Relaxed structures: F-43m GaN(111)A on P63/mmc WS2(0001)

4 cells of GaN(111)A on 4 of WS2(0001), with [01-1] along [11-20]; the film is strained by −0.4% and −0.4% in the plane and +0.2% along its normal. The learned potential PET-MAD placed the film on the substrate, for up to three pairs of terminations. DFT then relaxed up to 6 Å on each side of the interface, with the rest of the substrate held and the rest of the film rigid, and the same atoms of each slab alone.

The strained slab of F-43m GaN(111)A alone (36 Ga and 36 N atoms), relaxed in r2SCAN+rVV10:
72
Lattice="6.3348 0 0 -3.1674 5.4861 0 0 0 35.84" pbc="T T F"
N 1.592 2.754 6.567
Ga 1.592 1.122 7.678
Ga 0.178 3.571 7.678
Ga 3.005 3.571 7.678
N -1.575 4.583 8.113
Ga 4.759 0.926 8.284
N -0.01 1.83 8.587
N 3.193 1.83 8.587
N 1.592 4.604 8.588
Ga -1.576 4.585 10.27
Ga 0.014 1.845 10.504
Ga 3.168 1.845 10.504
Ga 1.591 4.577 10.505
N -1.577 2.79 11.088
N 1.591 2.756 11.122
N -3.131 5.482 11.088
N -0.023 5.482 11.088
Ga 0.006 0.014 13.044
Ga 3.174 0.014 13.044
Ga -1.577 2.757 13.044
Ga 1.59 2.757 13.044
N 1.59 0.928 13.699
N 4.758 0.928 13.699
N 0.006 3.671 13.699
N 3.174 3.671 13.699
Ga 1.59 0.928 15.646
Ga 4.758 0.928 15.646
Ga 0.006 3.671 15.646
Ga 3.174 3.671 15.646
N 0.006 1.843 16.301
N 3.174 1.843 16.301
N -1.577 4.586 16.301
N 1.59 4.586 16.301
Ga 0.006 1.843 18.248
Ga 3.174 1.843 18.248
Ga -1.577 4.586 18.248
Ga 1.59 4.586 18.248
N 0.006 0.014 18.903
N 3.174 0.014 18.903
N -1.577 2.757 18.903
N 1.59 2.757 18.903
Ga 0.006 0.014 20.85
Ga 3.174 0.014 20.85
Ga -1.577 2.757 20.85
Ga 1.59 2.757 20.85
N 1.59 0.928 21.505
N 4.758 0.928 21.505
N 0.006 3.671 21.505
N 3.174 3.671 21.505
Ga 1.59 0.928 23.452
Ga 4.758 0.928 23.452
Ga 0.006 3.671 23.452
Ga 3.174 3.671 23.452
N 0.006 1.843 24.107
N 3.174 1.843 24.107
N -1.577 4.586 24.107
N 1.59 4.586 24.107
Ga 0.008 1.845 26.029
Ga 3.175 1.824 26.058
Ga -1.558 4.598 26.058
Ga 1.573 4.598 26.057
N 3.175 0.016 26.682
N -1.593 2.768 26.702
N 1.607 2.769 26.702
N -3.16 5.481 26.701
Ga 0.01 0.265 28.632
Ga -1.359 2.636 28.633
Ga 1.379 2.638 28.634
Ga 3.177 0.018 28.702
N 1.622 0.916 29.253
N 4.735 0.915 29.252
N 0.008 3.705 29.255

The interface (36 Ga, 36 N, 32 S and 16 W atoms), relaxed in r2SCAN+rVV10:
120
Lattice="6.3348 0 0 -3.1674 5.4861 0 0 0 60.48" pbc="T T F"
S 1.585 0.913 6.54
S 4.752 0.913 6.54
S 0.001 3.656 6.54
S 3.169 3.656 6.54
W -0.001 1.827 8.102
W 3.167 1.827 8.102
W -1.584 4.57 8.102
W 1.583 4.57 8.102
S 1.584 0.914 9.664
S 4.751 0.914 9.664
S 0 3.657 9.664
S 3.168 3.657 9.664
S 0 1.829 12.717
S 3.167 1.829 12.717
S -1.584 4.572 12.717
S 1.584 4.572 12.717
W 1.584 0.914 14.279
W 4.751 0.914 14.279
W 0 3.657 14.279
W 3.167 3.657 14.279
S 0 1.829 15.841
S 3.167 1.829 15.841
S -1.584 4.572 15.841
S 1.584 4.572 15.841
S 1.584 0.914 18.927
S 4.751 0.914 18.927
S 0 3.657 18.927
S 3.167 3.657 18.927
W 0 1.829 20.489
W 3.167 1.829 20.489
W -1.584 4.572 20.489
W 1.584 4.572 20.489
S 1.584 0.914 22.05
S 4.751 0.914 22.05
S 0 3.657 22.05
S 3.167 3.657 22.05
S 0.009 1.826 25.126
S 3.179 1.826 25.127
S -1.574 4.566 25.127
S 1.592 4.569 25.101
W 1.594 0.91 26.685
W 4.763 0.883 26.685
W 0.035 3.667 26.685
W 3.151 3.669 26.684
S 0.004 1.828 28.227
S 3.184 1.829 28.226
S -1.574 4.56 28.226
S 1.592 4.569 28.286
Ga 0.049 1.799 30.874
Ga 3.139 1.795 30.877
Ga -1.57 4.611 30.876
N -1.573 2.736 31.237
N 1.595 2.749 31.234
N 0.028 5.469 31.233
N 3.167 5.471 31.233
Ga 1.595 2.752 33.172
Ga 0.026 5.469 33.17
Ga 3.164 5.47 33.172
Ga -1.572 2.735 33.265
N 1.595 0.906 33.862
N 4.762 0.904 33.85
N 0.013 3.651 33.85
N 3.176 3.651 33.85
Ga 1.595 0.906 35.798
Ga 4.763 0.906 35.798
Ga 0.012 3.65 35.798
Ga 3.179 3.65 35.798
N 0.011 1.821 36.453
N 3.179 1.821 36.453
N -1.572 4.564 36.453
N 1.595 4.564 36.453
Ga 0.012 1.821 38.4
Ga 3.179 1.821 38.4
Ga -1.572 4.564 38.4
Ga 1.595 4.564 38.4
N -1.572 2.735 39.055
N 1.595 2.735 39.055
N -3.156 5.478 39.055
N 0.011 5.478 39.055
Ga -1.572 2.735 41.002
Ga 1.595 2.735 41.002
Ga -3.156 5.478 41.002
Ga 0.011 5.478 41.002
N 1.595 0.906 41.657
N 4.763 0.906 41.657
N 0.011 3.65 41.657
N 3.179 3.65 41.657
Ga 1.595 0.906 43.604
Ga 4.763 0.906 43.604
Ga 0.012 3.65 43.604
Ga 3.179 3.65 43.604
N 0.011 1.821 44.259
N 3.179 1.821 44.259
N -1.572 4.564 44.259
N 1.595 4.564 44.259
Ga 0.012 1.821 46.206
Ga 3.179 1.821 46.206
Ga -1.572 4.564 46.206
Ga 1.595 4.564 46.206
N -1.572 2.735 46.861
N 1.595 2.735 46.861
N -3.156 5.478 46.861
N 0.011 5.478 46.861
Ga -1.576 2.74 48.828
Ga 1.602 2.74 48.828
Ga -3.155 5.475 48.828
Ga 0.013 5.48 48.829
N 1.59 0.912 49.433
N 4.77 0.912 49.434
N 0.013 3.644 49.432
N 3.18 3.651 49.434
Ga 1.624 0.892 51.439
Ga 4.739 0.894 51.441
Ga 0.013 3.682 51.436
Ga 3.18 3.65 51.5
N 3.18 1.822 51.915
N -1.572 4.564 51.914
N 1.598 4.564 51.913
N 0.015 1.823 52.032
Ga 0.025 1.855 53.96

The strained slab of F-43m GaN(111)A alone (36 Ga and 36 N atoms), relaxed in r2SCAN+rVV10:
72
Lattice="6.3348 0 0 -3.1674 5.4861 0 0 0 38.4" pbc="T T F"
Ga 0.065 1.789 7.686
Ga 3.13 1.788 7.686
Ga -1.569 4.622 7.687
N -1.57 2.733 7.969
N 1.598 2.765 7.976
N 0.044 5.459 7.976
N 3.153 5.46 7.976
Ga 1.597 2.75 9.925
Ga 0.027 5.469 9.925
Ga 3.167 5.469 9.926
Ga -1.571 2.734 10.028
N 1.597 0.906 10.623
N 4.764 0.903 10.604
N 0.015 3.65 10.604
N 3.178 3.65 10.604
Ga 1.596 0.906 12.556
Ga 4.763 0.906 12.556
Ga 0.012 3.65 12.556
Ga 3.18 3.65 12.556
N 0.012 1.821 13.211
N 3.18 1.821 13.211
N -1.572 4.564 13.211
N 1.596 4.564 13.211
Ga 0.012 1.821 15.158
Ga 3.18 1.821 15.158
Ga -1.571 4.564 15.158
Ga 1.596 4.564 15.158
N -1.572 2.735 15.813
N 1.596 2.735 15.813
N -3.155 5.478 15.813
N 0.012 5.478 15.813
Ga -1.571 2.735 17.76
Ga 1.596 2.735 17.76
Ga -3.155 5.478 17.76
Ga 0.012 5.478 17.76
N 1.596 0.906 18.415
N 4.763 0.906 18.415
N 0.012 3.65 18.415
N 3.18 3.65 18.415
Ga 1.596 0.906 20.362
Ga 4.763 0.906 20.362
Ga 0.012 3.65 20.362
Ga 3.18 3.65 20.362
N 0.012 1.821 21.017
N 3.18 1.821 21.017
N -1.572 4.564 21.017
N 1.596 4.564 21.017
Ga 0.012 1.821 22.964
Ga 3.18 1.821 22.964
Ga -1.571 4.564 22.964
Ga 1.596 4.564 22.964
N -1.572 2.735 23.619
N 1.596 2.735 23.619
N -3.155 5.478 23.619
N 0.012 5.478 23.619
Ga -1.576 2.74 25.586
Ga 1.603 2.74 25.586
Ga -3.154 5.475 25.586
Ga 0.014 5.48 25.587
N 1.591 0.912 26.191
N 4.771 0.912 26.192
N 0.014 3.644 26.19
N 3.181 3.651 26.192
Ga 1.625 0.892 28.197
Ga 4.74 0.894 28.199
Ga 0.014 3.682 28.194
Ga 3.181 3.65 28.258
N 3.181 1.822 28.672
N -1.571 4.564 28.672
N 1.599 4.564 28.671
N 0.016 1.823 28.79
Ga 0.026 1.855 30.718
